Relaxed point defects in ScMgNaGe2Se6 (P312)

Each is one defect in a periodic cell, named by the atoms that it adds and removes. Nearby atoms may have rearranged, and its site needn't be the most stable one. Unless it was free, the lattice is the bulk crystal's, which may come from another functional.

Ge in place of one Mg atom (Ge11Mg4Na5Sc5Se30, charge -2), loosely relaxed in r2SCAN+rVV10:
55
Lattice="-3.305 -5.7244 7.3672 -9.915 5.7244 0 0 -11.4488 -7.3672" pbc="T T T"
Na -3.207 -9.565 -7.337
Se -4.483 -7.715 -5.435
Se -1.079 -9.53 -5.211
Se -7.721 -5.815 -5.214
Ge -3.292 -5.754 -4.896
Ge -9.94 -5.733 -4.123
Sc -3.29 -13.339 -3.673
Mg -3.308 -9.561 -3.71
Ge -6.671 -3.851 -3.71
Sc -9.916 -1.925 -3.682
Sc -6.663 -7.679 -3.645
Ge -6.609 -11.486 -2.58
Ge -3.32 -5.746 -2.526
Se -8.665 -3.506 -2.06
Se -5.517 -13.502 -2.037
Se -8.913 -11.559 -2.038
Se -2.533 -11.504 -2.046
Se -5.477 -9.509 -2
Se -8.653 -7.965 -2.002
Se -2.235 -3.702 -2.005
Se -8.917 0.078 -1.998
Se -12.116 -9.458 -1.915
Se -2.116 -7.68 -1.917
Se -5.595 -5.848 -1.903
Se -5.32 -1.807 -1.929
Ge -9.915 -5.769 -1.531
Na -6.566 -3.738 -0.095
Na -9.897 -9.71 0.046
Na -3.36 -9.597 -0.047
Na -9.986 2.066 0.012
Se -7.564 -9.446 1.802
Se -11.162 -7.663 1.819
Se -4.3 -11.504 1.938
Se -4.484 -7.662 1.904
Se -7.642 -5.779 1.861
Se -11.035 -3.703 1.861
Se -4.434 -3.71 1.897
Se -7.821 -1.965 1.863
Se -4.326 -0.088 1.86
Se -10.927 -0.021 1.889
Se -7.701 1.995 1.859
Se -1.134 -1.915 2.159
Ge -9.946 -5.741 2.412
Ge -6.608 -0.009 2.419
Ge -3.305 -5.694 2.455
Mg -3.32 -9.533 3.62
Sc -6.633 -7.636 3.607
Mg -6.634 -3.825 3.593
Sc -9.923 -1.917 3.598
Mg -9.914 1.896 3.664
Ge -9.939 -5.694 4.786
Ge -3.304 -5.695 4.818
Se -5.6 -5.784 5.348
Se -8.802 -3.696 5.312
Se -12.047 -1.958 5.329

Ge in place of one Mg atom (Ge11Mg4Na5Sc5Se30, charge -4), loosely relaxed in r2SCAN+rVV10:
55
Lattice="-3.305 -5.7244 7.3672 -9.915 5.7244 0 0 -11.4488 -7.3672" pbc="T T T"
Ge -9.933 -5.714 -5.936
Se -7.413 -5.771 -5.451
Se -1.236 -9.243 -5.381
Se -4.449 -7.664 -5.447
Sc -6.628 -7.614 -3.787
Mg -3.302 -9.529 -3.75
Ge -6.651 -3.79 -3.702
Sc -9.932 -1.897 -3.692
Ge -9.91 -5.721 -3.323
Ge -6.598 -11.436 -2.61
Ge -3.319 -5.753 -2.505
Se -2.21 -11.471 -2.231
Se -8.771 -7.616 -2.226
Se -8.867 -3.804 -2.164
Se -5.398 -13.382 -2.021
Se -8.875 -11.365 -1.988
Se -5.463 -9.466 -2.038
Se -9.137 -0.025 -2.004
Se -12.115 -9.398 -1.873
Se -2.182 -7.737 -1.947
Se -5.586 -5.931 -1.902
Se -2.195 -3.758 -1.928
Se -5.324 -2.16 -1.95
Ge -6.629 0.006 -1.449
Na -6.57 -15.132 -0.017
Na -3.16 -9.611 -0.007
Na -9.828 -9.349 0.035
Na -6.722 -3.979 -0.034
Na -10.013 1.797 0.021
Se -4.326 -0.064 1.831
Se -7.71 1.994 1.832
Se -4.294 -11.408 1.929
Se -7.554 -9.368 1.867
Se -7.833 -1.983 1.887
Se -4.444 -7.704 2.034
Se -4.508 -3.799 2
Se -1.286 -2.204 2.006
Se -10.946 -0.082 2.033
Se -11.059 -7.576 2.139
Se -7.701 -5.767 2.217
Se -10.993 -3.787 2.224
Ge -6.621 -0.025 2.381
Ge -6.581 -11.417 2.484
Ge -3.315 -5.736 2.63
Ge -9.915 -5.726 3.304
Sc -3.273 -1.896 3.607
Mg -3.312 -9.542 3.736
Mg -6.617 -3.828 3.714
Mg -9.906 1.915 3.661
Sc -6.633 -7.632 3.772
Sc -9.911 -1.935 3.77
Ge -3.298 -5.703 5.009
Se -8.658 -3.507 5.37
Se -5.6 -5.774 5.54
Se -12.029 -1.954 5.536

Ge in place of one Mg atom (Ge11Mg4Na5Sc5Se30, charge -1, atomic moments summing to 0.6 μB), relaxed in r2SCAN+rVV10:
55
Lattice="-3.305 -5.7244 7.3672 -9.915 5.7244 0 0 -11.4488 -7.3672" pbc="T T T"
Na -3.266 -9.565 -7.359
Se -4.491 -7.706 -5.417
Se -1.092 -9.497 -5.309
Se -7.687 -5.821 -5.313
Ge -3.297 -5.747 -4.874
Ge -9.935 -5.741 -4.496
Sc -3.308 -13.344 -3.671
Mg -3.313 -9.557 -3.699
Ge -6.641 -3.831 -3.693
Sc -9.918 -1.918 -3.667
Sc -6.638 -7.673 -3.645
Ge -6.613 -11.482 -2.542
Ge -3.311 -5.743 -2.509
Ge -9.931 -5.756 -2.065
Se -5.489 -13.482 -2.005
Se -8.913 -11.532 -2.004
Se -2.479 -11.495 -1.988
Se -5.493 -9.494 -1.962
Se -8.673 -7.866 -1.959
Se -2.222 -3.711 -1.979
Se -8.742 -3.588 -1.979
Se -8.907 0.021 -1.971
Se -12.11 -9.445 -1.94
Se -2.115 -7.692 -1.927
Se -5.592 -5.845 -1.903
Se -5.345 -1.856 -1.917
Na -6.576 -3.775 -0.055
Na -9.921 -9.645 0.027
Na -3.343 -9.569 -0.01
Na -9.945 1.997 -0.001
Se -4.307 -11.513 1.948
Se -7.619 -9.443 1.866
Se -11.158 -7.655 1.869
Se -4.49 -7.675 1.923
Se -7.641 -5.785 1.892
Se -11.027 -3.708 1.896
Se -4.422 -3.708 1.917
Se -7.81 -1.963 1.893
Se -4.323 -0.073 1.897
Se -10.927 -0.031 1.91
Se -7.705 1.997 1.904
Se -1.167 -1.945 2.056
Ge -9.934 -5.733 2.461
Ge -3.305 -5.706 2.466
Ge -6.607 -0.01 2.46
Mg -3.313 -9.539 3.647
Sc -6.619 -7.632 3.642
Mg -6.628 -3.826 3.62
Sc -9.92 -1.913 3.624
Mg -9.91 1.899 3.669
Ge -9.923 -5.701 4.828
Ge -3.297 -5.705 4.828
Se -5.591 -5.777 5.37
Se -8.801 -3.695 5.353
Se -12.04 -1.961 5.358

Ge in place of one Mg atom (Ge11Mg4Na5Sc5Se30, charge -3, atomic moments summing to 0.6 μB), loosely relaxed in r2SCAN+rVV10:
55
Lattice="-3.305 -5.7244 7.3672 -9.915 5.7244 0 0 -11.4488 -7.3672" pbc="T T T"
Ge -9.921 -5.717 -5.882
Se -4.441 -7.677 -5.409
Se -7.389 -5.756 -5.395
Se -1.225 -9.235 -5.35
Ge -3.276 -5.705 -4.85
Mg -9.901 -9.54 -3.684
Mg -3.294 -9.534 -3.71
Sc -6.619 -7.62 -3.74
Ge -6.646 -3.829 -3.682
Sc -9.946 -1.913 -3.673
Ge -9.919 -5.739 -3.277
Ge -6.591 -11.444 -2.565
Ge -3.316 -5.753 -2.475
Se -2.218 -11.48 -2.2
Se -8.768 -7.624 -2.19
Se -8.866 -3.803 -2.154
Se -5.412 -13.402 -1.991
Se -8.879 -11.409 -1.969
Se -5.468 -9.468 -1.989
Ge -6.628 0.017 -1.986
Se -12.11 -9.411 -1.858
Se -2.152 -7.715 -1.893
Se -5.586 -5.902 -1.872
Se -2.213 -3.743 -1.9
Se -5.33 -2.058 -1.871
Se -9.083 -0.016 -1.937
Na -6.561 -15.162 0.018
Na -3.222 -9.637 -0.01
Na -9.802 -9.393 0.018
Na -6.743 -3.92 -0.037
Na -9.997 1.85 0.048
Se -7.551 -9.38 1.894
Se -7.825 -1.969 1.923
Se -4.321 -0.066 1.856
Se -7.702 1.996 1.867
Se -4.287 -11.411 1.987
Se -4.462 -7.695 2.042
Se -11.095 -7.611 2.05
Se -4.516 -3.787 1.993
Se -1.288 -2.207 2.037
Se -10.948 -0.094 2.02
Se -7.682 -5.77 2.123
Se -11.004 -3.758 2.12
Ge -6.605 -0.014 2.431
Ge -3.32 -5.724 2.611
Ge -9.927 -5.732 2.94
Sc -3.277 -1.902 3.629
Mg -3.318 -9.532 3.747
Mg -6.618 -3.82 3.714
Sc -6.624 -7.634 3.777
Sc -9.91 -1.917 3.758
Ge -3.296 -5.694 4.985
Se -8.698 -3.557 5.415
Se -5.6 -5.769 5.517
Se -12.035 -1.959 5.501

Ge in place of one Se atom (Ge11Mg5Na5Sc5Se29, charge +2), loosely relaxed in r2SCAN+rVV10:
55
Lattice="-3.305 -5.7244 7.3672 -9.915 5.7244 0 0 -11.4488 -7.3672" pbc="T T T"
Se -4.504 -7.619 -5.457
Se -7.666 -5.753 -5.464
Se -1.149 -9.407 -5.395
Ge -9.922 -5.722 -4.842
Sc -6.564 -7.588 -3.759
Sc -3.347 -13.308 -3.681
Mg -9.74 -9.495 -3.711
Mg -3.473 -9.401 -3.718
Mg -6.499 -3.928 -3.696
Sc -9.831 -2.133 -3.392
Ge -3.155 -5.699 -2.976
Ge -9.888 -5.758 -2.458
Ge -6.661 -11.355 -2.435
Se -2.148 -7.712 -2.064
Se -5.404 -5.802 -2.134
Se -2.222 -3.717 -2.014
Se -5.518 -1.968 -1.956
Se -9.026 -0.017 -1.994
Se -5.509 -13.396 -1.905
Se -2.308 -11.455 -1.875
Se -8.947 -11.448 -1.882
Se -5.541 -9.369 -1.903
Se -8.677 -7.692 -1.949
Se -8.692 -3.824 -1.805
Se -12.256 -9.335 -1.7
Ge -3.448 -13.325 -0.072
Na -3.339 -9.274 0.024
Na -6.396 -3.995 -0.004
Na -10.037 1.881 0.036
Na -3.559 1.881 0.041
Na -9.797 -9.46 0.066
Se -7.72 -5.766 1.936
Se -7.686 1.994 1.911
Ge -6.227 -11.448 1.955
Se -7.694 -9.435 1.981
Se -11.26 -7.625 1.953
Se -11.167 -3.651 2.035
Se -7.831 -1.983 2.008
Se -1.216 -1.961 2.031
Se -4.346 -0.038 2.032
Se -4.491 -7.607 2.082
Se -4.463 -3.684 2.081
Se -10.959 0.037 2.102
Ge -10.004 -5.659 2.498
Ge -6.652 -0.023 2.562
Ge -3.318 -5.643 2.688
Sc -6.698 -7.657 3.691
Mg -6.74 -3.904 3.692
Sc -9.937 -1.863 3.748
Mg -3.251 -9.236 3.934
Ge -10.016 -5.743 4.858
Ge -3.445 -5.687 5.067
Se -8.928 -3.724 5.431
Se -5.742 -5.772 5.512
Se -12.011 -1.815 5.644

Ge in place of one Se atom (Ge11Mg5Na5Sc5Se29, charge +4), relaxed in r2SCAN+rVV10:
55
Lattice="-3.305 -5.7244 7.3672 -9.915 5.7244 0 0 -11.4488 -7.3672" pbc="T T T"
Se -4.6 -7.8 -5.497
Se -7.559 -5.762 -5.482
Se -1.245 -9.321 -5.315
Ge -9.813 -5.739 -4.874
Sc -6.633 -7.663 -3.666
Mg -6.395 -4.087 -3.681
Sc -3.18 -13.329 -3.583
Mg -9.892 -9.55 -3.563
Mg -3.48 -9.513 -3.59
Sc -9.791 -2.081 -3.363
Ge -3.056 -5.732 -2.657
Ge -9.88 -5.658 -2.483
Ge -6.622 -11.398 -2.244
Se -5.49 -2.004 -2.198
Se -5.344 -5.858 -2.051
Se -2.168 -3.666 -2.071
Se -8.987 0.052 -2.075
Se -2.235 -11.368 -1.904
Se -2.07 -7.726 -1.947
Se -8.712 -7.619 -1.93
Se -8.545 -3.786 -1.917
Se -12.153 -9.404 -1.84
Se -5.557 -9.348 -1.813
Se -8.908 -11.532 -1.749
Se -5.233 -13.25 -1.464
Na -3.559 1.629 -0.059
Na -9.972 -9.401 0.032
Na -3.306 -9.345 0.024
Na -6.343 -3.809 -0.001
Na -9.836 1.933 0.049
Ge -4.436 -12.813 0.883
Se -11.768 -7.321 1.613
Se -7.845 -5.919 1.67
Se -7.592 -9.549 1.757
Se -4.482 -7.581 1.923
Se -11.104 -3.493 1.924
Se -7.788 -1.991 2.007
Se -1.164 -1.902 1.955
Se -10.901 0.066 2.026
Se -4.439 -3.625 2.128
Se -4.301 -0.074 2.136
Se -7.666 1.883 2.121
Ge -6.604 -11.624 2.289
Ge -10.134 -5.593 2.268
Ge -3.274 -5.642 2.569
Ge -6.567 -0.127 2.726
Sc -6.643 -7.642 3.518
Mg -6.803 -4.105 3.461
Sc -9.885 -1.809 3.74
Mg -3.172 -9.161 3.825
Ge -10.02 -5.782 4.646
Ge -3.345 -5.685 4.924
Se -5.688 -5.816 5.319
Se -8.874 -3.82 5.269
Se -11.965 -1.826 5.569

Ge in place of one Se atom (Ge11Mg5Na5Sc5Se29, charge -2), loosely relaxed in r2SCAN+rVV10:
55
Lattice="-3.305 -5.7244 7.3672 -9.915 5.7244 0 0 -11.4488 -7.3672" pbc="T T T"
Ge -9.999 -5.602 -5.722
Se -7.532 -5.765 -5.457
Se -1.157 -8.638 -5.398
Se -4.627 -7.721 -5.377
Mg -3.31 -9.36 -3.694
Sc -6.706 -7.597 -3.718
Mg -6.622 -3.895 -3.663
Sc -9.851 -1.815 -3.373
Ge -9.998 -5.66 -3.203
Ge -3.339 -5.776 -2.628
Ge -6.569 -11.437 -2.531
Ge -6.539 -0.01 -2.376
Se -2.303 -11.409 -2.267
Se -8.898 -7.582 -2.198
Se -8.833 -3.852 -2.061
Se -5.403 -13.42 -2.002
Se -8.872 -11.493 -1.95
Se -5.632 -5.81 -1.951
Se -12.126 -9.457 -1.927
Se -5.551 -9.41 -1.931
Se -2.206 -3.78 -1.944
Se -2.148 -7.653 -1.797
Se -5.409 -2.008 -1.843
Se -8.804 0.001 -1.711
Na -3.219 -9.666 -0.078
Na -9.817 -9.435 -0.003
Na -6.718 -3.924 -0.007
Na -6.533 -15.142 0.069
Na -10.032 1.894 0.064
Ge -4.181 -11.826 1.671
Se -4.318 -0.078 1.84
Se -7.759 1.958 1.916
Se -4.481 -7.849 2.033
Se -4.48 -3.851 1.958
Se -1.217 -2.157 2.018
Se -7.801 -1.999 1.995
Se -10.955 -0.152 1.996
Se -7.73 -9.456 2.065
Se -11.081 -7.681 2.065
Se -7.604 -5.783 2.068
Se -11.015 -3.76 2.064
Ge -6.511 -11.54 2.344
Ge -6.592 -0.007 2.467
Ge -9.893 -5.758 2.624
Ge -3.335 -5.832 2.564
Sc -3.283 -1.935 3.577
Mg -6.591 -3.84 3.737
Mg -9.93 1.868 3.682
Mg -3.281 -9.677 3.801
Sc -6.614 -7.71 3.762
Sc -9.908 -1.928 3.754
Ge -3.317 -5.744 4.932
Se -5.61 -5.791 5.49
Se -8.752 -3.703 5.494
Se -12.036 -1.985 5.487

Ge in place of one Se atom (Ge11Mg5Na5Sc5Se29, charge -4), loosely relaxed in r2SCAN+rVV10:
55
Lattice="-3.305 -5.7244 7.3672 -9.915 5.7244 0 0 -11.4488 -7.3672" pbc="T T T"
Ge -10.05 -5.586 -5.633
Se -7.586 -5.776 -5.366
Se -1.196 -8.588 -5.326
Se -4.618 -7.665 -5.285
Mg -3.324 -9.351 -3.631
Sc -6.703 -7.578 -3.622
Mg -6.665 -3.875 -3.579
Sc -9.866 -1.786 -3.327
Ge -10.026 -5.648 -3.117
Ge -6.564 -11.435 -2.459
Ge -3.344 -5.717 -2.502
Ge -6.483 -0.003 -2.396
Se -2.313 -11.402 -2.179
Se -12.171 -9.581 -2.125
Se -8.929 -7.584 -2.128
Se -8.859 -3.829 -1.986
Se -5.378 -13.389 -1.904
Se -8.856 -11.495 -1.883
Se -5.564 -9.392 -1.854
Se -5.659 -5.793 -1.847
Se -5.398 -2.011 -1.838
Se -2.16 -7.641 -1.74
Se -2.232 -3.765 -1.742
Se -8.743 -0.004 -1.675
Na -3.235 -9.683 -0.018
Na -10.003 -9.501 0.006
Na -6.491 -15.189 0.063
Na -6.666 -3.82 0.06
Na -9.875 1.979 0.077
Ge -3.336 -5.871 1.643
Ge -4.229 -11.731 1.806
Se -7.559 -5.813 2.016
Se -10.945 -3.775 2.017
Se -4.55 -3.602 2.034
Se -1.186 -2.138 2.018
Se -7.72 -1.969 2.032
Se -10.722 -0.086 2.045
Se -4.255 0.071 1.969
Se -7.686 2.012 1.989
Se -7.898 -9.48 2.127
Se -11.106 -7.671 2.112
Se -4.554 -8.275 2.168
Ge -6.562 -11.455 2.459
Ge -6.548 0.024 2.534
Ge -9.837 -5.762 2.598
Sc -3.282 -1.977 3.605
Sc -6.54 -7.756 3.747
Mg -6.55 -3.829 3.738
Sc -9.91 -1.886 3.708
Mg -9.933 1.87 3.706
Mg -3.258 -9.705 3.895
Ge -3.329 -5.801 4.214
Se -5.529 -5.794 5.278
Se -12.062 -1.944 5.29
Se -8.701 -3.701 5.478

Ge in place of one Se atom (Ge11Mg5Na5Sc5Se29, charge +3, atomic moments summing to 0.6 μB), relaxed in r2SCAN+rVV10:
55
Lattice="-3.305 -5.7244 7.3672 -9.915 5.7244 0 0 -11.4488 -7.3672" pbc="T T T"
Se -4.569 -7.644 -5.5
Se -1.153 -9.402 -5.377
Se -7.664 -5.745 -5.42
Ge -9.934 -5.722 -4.831
Mg -9.76 -9.5 -3.707
Mg -3.482 -9.427 -3.743
Sc -6.604 -7.595 -3.714
Mg -6.554 -3.891 -3.673
Sc -9.813 -2.121 -3.422
Ge -3.167 -5.687 -2.693
Ge -6.648 -11.36 -2.457
Ge -9.894 -5.763 -2.451
Se -5.447 -5.782 -2.056
Se -2.145 -7.717 -2.039
Se -2.206 -3.68 -1.967
Se -5.506 -1.976 -1.979
Se -9.012 -0.016 -2.012
Se -5.485 -13.403 -1.931
Se -8.928 -11.458 -1.892
Se -2.32 -11.46 -1.895
Se -5.524 -9.376 -1.909
Se -8.692 -7.697 -1.923
Se -12.226 -9.345 -1.763
Se -8.729 -3.808 -1.799
Ge -3.395 -13.346 -0.156
Na -9.844 -9.517 0.047
Na -3.333 -9.305 0.032
Na -6.474 -3.871 0.035
Na -9.948 1.885 0.046
Na -3.505 1.879 0.007
Se -7.72 -9.405 1.933
Se -11.245 -7.627 1.949
Se -7.701 -5.782 1.907
Se -7.673 2.014 1.929
Se -11.142 -3.652 2.012
Se -4.453 -3.707 2.047
Se -7.822 -1.967 1.987
Se -1.199 -1.962 2
Se -4.34 -0.036 1.987
Se -4.486 -7.635 2.085
Se -10.945 0.027 2.072
Ge -6.518 -11.44 2.229
Ge -9.984 -5.66 2.478
Ge -6.636 -0.015 2.543
Ge -3.301 -5.66 2.656
Sc -3.344 -1.869 3.628
Sc -6.684 -7.615 3.686
Mg -6.726 -3.904 3.665
Sc -9.918 -1.864 3.732
Mg -3.203 -9.243 3.928
Ge -9.997 -5.743 4.837
Ge -3.424 -5.707 5.032
Se -8.903 -3.733 5.412
Se -5.718 -5.781 5.497
Se -11.983 -1.817 5.634

Ge in place of one Se atom (Ge11Mg5Na5Sc5Se29, charge -1, atomic moments summing to 0.5 μB), loosely relaxed in r2SCAN+rVV10:
55
Lattice="-3.305 -5.7244 7.3672 -9.915 5.7244 0 0 -11.4488 -7.3672" pbc="T T T"
Ge -10.02 -5.616 -5.646
Se -1.206 -8.645 -5.375
Se -4.685 -7.761 -5.414
Se -7.562 -5.786 -5.438
Mg -3.382 -9.402 -3.675
Sc -6.724 -7.612 -3.7
Mg -6.604 -3.906 -3.679
Sc -9.797 -1.916 -3.35
Ge -10.007 -5.678 -3.134
Ge -3.271 -5.792 -2.702
Ge -6.579 -11.442 -2.515
Ge -6.545 -0.006 -2.409
Se -2.311 -11.406 -2.203
Se -8.886 -7.581 -2.147
Se -5.405 -13.415 -1.97
Se -5.547 -5.808 -2.004
Se -8.791 -3.878 -2.009
Se -2.173 -3.791 -2.02
Se -8.877 -11.494 -1.934
Se -12.141 -9.445 -1.909
Se -5.555 -9.417 -1.902
Se -5.414 -2.004 -1.877
Se -2.124 -7.657 -1.826
Se -8.839 0.027 -1.803
Na -6.557 -15.191 0.048
Na -3.208 -9.603 -0.043
Na -9.871 -9.468 0.002
Na -6.639 -3.925 -0.002
Na -10.036 1.897 0.06
Ge -4.26 -11.924 1.631
Se -4.302 -0.062 1.883
Se -7.768 1.949 1.934
Se -7.743 -9.454 2.011
Se -4.465 -7.815 2.027
Se -7.612 -5.79 2.03
Se -4.471 -3.823 1.976
Se -1.213 -2.154 2.037
Se -7.784 -1.997 1.992
Se -10.94 -0.139 1.993
Se -11.099 -7.688 2.062
Se -11.02 -3.748 2.051
Ge -6.615 -11.569 2.247
Ge -6.588 -0.006 2.484
Ge -9.898 -5.756 2.596
Ge -3.314 -5.8 2.558
Sc -3.28 -1.929 3.613
Sc -6.622 -7.695 3.728
Mg -6.591 -3.843 3.735
Sc -9.882 -1.91 3.744
Mg -9.927 1.871 3.704
Mg -3.184 -9.458 3.849
Ge -3.32 -5.727 4.926
Se -5.613 -5.812 5.476
Se -8.764 -3.709 5.482
Se -11.993 -1.928 5.53

Ge in place of one Se atom (Ge11Mg5Na5Sc5Se29, charge -3, atomic moments summing to 0.5 μB), loosely relaxed in r2SCAN+rVV10:
55
Lattice="-3.305 -5.7244 7.3672 -9.915 5.7244 0 0 -11.4488 -7.3672" pbc="T T T"
Ge -10.067 -5.592 -5.572
Se -7.615 -5.789 -5.367
Se -1.241 -8.59 -5.305
Se -4.664 -7.687 -5.322
Mg -3.381 -9.376 -3.615
Sc -6.718 -7.59 -3.619
Mg -6.655 -3.89 -3.603
Sc -9.816 -1.876 -3.321
Ge -10.037 -5.664 -3.066
Ge -3.285 -5.717 -2.577
Ge -6.568 -11.435 -2.442
Se -2.321 -11.397 -2.132
Se -12.181 -9.567 -2.119
Se -8.918 -7.578 -2.096
Se -8.825 -3.854 -1.952
Se -5.375 -13.381 -1.877
Se -8.857 -11.488 -1.869
Se -5.585 -5.791 -1.907
Se -5.407 -2.01 -1.86
Se -5.559 -9.39 -1.839
Se -2.133 -7.628 -1.778
Se -2.218 -3.776 -1.77
Se -8.78 0.01 -1.755
Na -6.511 -15.227 0.043
Na -3.19 -9.61 -0.004
Na -10.046 -9.512 -0.003
Na -6.612 -3.831 0.065
Na -9.867 1.974 0.081
Ge -4.293 -11.806 1.737
Ge -3.337 -5.872 1.678
Se -7.555 -5.818 2.001
Se -10.948 -3.765 2.032
Se -1.19 -2.127 2.011
Se -7.716 -1.972 2.04
Se -10.726 -0.078 2.043
Se -4.255 0.075 1.989
Se -7.695 2 2.006
Se -7.917 -9.465 2.076
Se -11.116 -7.672 2.105
Se -4.539 -3.597 2.052
Se -4.549 -8.32 2.18
Ge -6.643 -11.467 2.356
Ge -9.832 -5.76 2.584
Ge -6.549 0.017 2.553
Sc -3.284 -1.966 3.619
Sc -6.547 -7.754 3.737
Mg -6.55 -3.83 3.746
Sc -9.891 -1.865 3.716
Mg -9.932 1.872 3.712
Mg -3.159 -9.547 3.937
Ge -3.331 -5.785 4.239
Ge -9.791 -5.726 4.952
Se -5.533 -5.808 5.282
Se -12.02 -1.874 5.353
Se -8.718 -3.705 5.482

Se in place of one Na atom (Ge10Mg5Na4Sc5Se31, charge +1), loosely relaxed in r2SCAN+rVV10:
55
Lattice="-3.305 -5.7244 7.3672 -9.915 5.7244 0 0 -11.4488 -7.3672" pbc="T T T"
Se -4.465 -7.706 -5.461
Se -1.118 -9.446 -5.394
Se -7.637 -5.747 -5.424
Ge -9.911 -5.743 -4.882
Ge -3.271 -5.777 -4.825
Sc -6.541 -7.608 -3.776
Mg -3.312 -9.553 -3.689
Mg -6.724 -3.824 -3.65
Sc -9.909 -1.89 -3.704
Ge -6.532 -11.461 -2.454
Ge -3.321 -5.72 -2.462
Ge -10.064 -5.62 -2.506
Se -8.788 -7.666 -2.171
Se -12.071 -9.436 -1.962
Se -5.484 -9.411 -1.985
Se -2.113 -7.677 -1.95
Se -5.401 -13.454 -1.934
Se -2.389 -11.495 -1.916
Se -5.629 -5.79 -1.948
Se -8.879 -3.7 -1.882
Se -2.227 -3.702 -1.922
Se -5.451 -1.951 -1.932
Se -8.927 -0.039 -1.938
Se -8.797 -11.511 -1.6
Se -8.656 -9.418 -0.403
Na -3.354 -9.47 -0.005
Na -6.617 -3.83 0.015
Na -9.9 1.924 -0.015
Na -3.319 1.857 0.003
Se -4.314 -11.483 1.933
Se -11.116 -7.718 1.936
Se -11.068 -3.765 1.921
Se -4.413 -3.721 1.922
Se -1.251 -1.919 1.888
Se -10.936 -0.071 1.945
Se -4.533 -7.7 1.976
Se -7.644 -5.793 1.957
Se -7.834 -1.972 1.972
Se -4.375 -0.064 1.965
Se -7.766 1.993 2.002
Se -7.779 -9.488 2.159
Ge -9.941 -5.776 2.519
Ge -3.336 -5.737 2.5
Ge -6.661 -0.014 2.547
Sc -10.022 -2.024 3.58
Mg -10.083 1.947 3.558
Mg -3.345 -9.539 3.705
Mg -6.622 -3.826 3.667
Sc -3.336 -1.941 3.677
Sc -6.61 -7.569 3.756
Ge -9.942 -5.709 4.877
Ge -3.287 -5.691 4.856
Se -5.583 -5.741 5.43
Se -8.814 -3.679 5.391
Se -12.022 -1.946 5.401

Se in place of one Na atom (Ge10Mg5Na4Sc5Se31, charge +3), loosely relaxed in r2SCAN+rVV10:
55
Lattice="-3.305 -5.7244 7.3672 -9.915 5.7244 0 0 -11.4488 -7.3672" pbc="T T T"
Se -1.129 -9.478 -5.455
Se -4.543 -7.757 -5.46
Se -7.63 -5.71 -5.539
Ge -9.955 -5.757 -4.914
Sc -9.996 -1.912 -3.77
Mg -9.948 -9.535 -3.656
Mg -3.299 -9.541 -3.683
Mg -6.64 -3.782 -3.732
Sc -3.344 -13.304 -3.612
Sc -6.511 -7.713 -3.63
Ge -3.356 -5.64 -2.653
Ge -9.901 -5.687 -2.483
Ge -6.559 -11.41 -2.336
Se -2.157 -7.599 -2.081
Se -5.416 -1.999 -2.067
Se -8.912 -0.099 -2.059
Se -5.638 -5.725 -2.048
Se -8.82 -3.661 -2.013
Se -2.222 -3.702 -2.013
Se -2.269 -11.446 -1.944
Se -5.454 -9.389 -1.859
Se -8.792 -7.714 -1.876
Se -5.422 -13.417 -1.833
Se -12.034 -9.496 -1.76
Se -8.892 -11.4 -1.739
Se -9.851 -9.599 0.045
Na -3.236 -9.407 -0.001
Na -6.564 -3.717 -0.013
Na -9.959 1.796 0.006
Na -3.386 1.816 0.019
Se -7.742 -9.477 1.647
Se -11.018 -7.701 1.725
Se -4.325 -11.518 1.81
Se -7.523 -5.749 1.889
Se -11.003 -3.724 1.903
Se -4.46 -7.653 2.031
Se -4.369 -3.687 2.034
Se -1.242 -1.996 1.982
Se -7.81 -1.932 2.019
Se -10.897 -0.069 2.048
Se -7.762 2.041 2.047
Se -4.39 -0.046 2.076
Ge -6.631 -11.515 2.323
Ge -9.814 -5.716 2.375
Ge -3.265 -5.68 2.613
Ge -6.687 0.022 2.644
Mg -3.309 -9.568 3.666
Sc -6.539 -7.495 3.736
Mg -6.589 -3.791 3.711
Sc -9.962 -2.016 3.684
Ge -9.935 -5.78 4.752
Ge -3.251 -5.796 4.993
Se -8.816 -3.796 5.379
Se -5.57 -5.759 5.493
Se -12.003 -2.047 5.482

Se in place of one Na atom (Ge10Mg5Na4Sc5Se31, charge -1), loosely relaxed in r2SCAN+rVV10:
55
Lattice="-3.305 -5.7244 7.3672 -9.915 5.7244 0 0 -11.4488 -7.3672" pbc="T T T"
Se -8.172 -5.915 -6.646
Se -1.161 -9.368 -5.485
Se -4.402 -7.751 -5.366
Ge -10.035 -5.754 -5.221
Ge -3.342 -5.68 -4.874
Se -6.98 -5.607 -4.635
Mg -9.939 -9.494 -3.662
Mg -3.218 -9.536 -3.705
Sc -9.91 -1.885 -3.738
Mg -6.521 -3.359 -3.638
Sc -6.497 -7.82 -3.481
Ge -9.681 -5.752 -2.829
Ge -6.623 -11.471 -2.487
Ge -3.314 -5.704 -2.506
Se -2.115 -11.477 -2.186
Se -5.429 -13.434 -1.973
Se -12.117 -9.38 -2
Se -8.749 -7.723 -1.962
Se -2.086 -7.647 -1.954
Se -8.829 -3.676 -2.032
Se -2.206 -3.676 -1.986
Se -8.906 -0.014 -1.973
Se -8.912 -11.431 -1.932
Se -5.338 -1.811 -1.9
Se -5.379 -9.565 -1.824
Se -5.571 -5.769 -1.849
Na -3.115 -9.69 -0.054
Na -6.657 -3.749 -0.047
Na -9.877 1.994 -0.037
Se -4.47 -7.655 1.846
Se -4.334 -11.472 1.948
Se -7.598 -9.334 1.852
Se -11.092 -7.631 1.882
Se -7.635 -5.726 1.923
Se -11.006 -3.652 1.943
Se -4.477 -3.69 1.898
Se -1.35 -2.027 1.867
Se -7.81 -1.907 1.932
Se -10.919 0.018 1.908
Se -4.343 -0.023 1.911
Se -7.716 2.067 1.976
Ge -3.317 -5.681 2.414
Ge -9.93 -5.681 2.477
Ge -6.612 0.044 2.513
Mg -3.337 -9.52 3.608
Sc -6.556 -7.617 3.594
Mg -6.619 -3.794 3.652
Sc -3.321 -1.882 3.655
Sc -9.909 -1.806 3.669
Ge -9.918 -5.635 4.841
Ge -3.316 -5.627 4.768
Se -12.093 -1.934 5.266
Se -5.591 -5.745 5.366
Se -8.823 -3.629 5.389
Na -6.641 -3.8 7.329
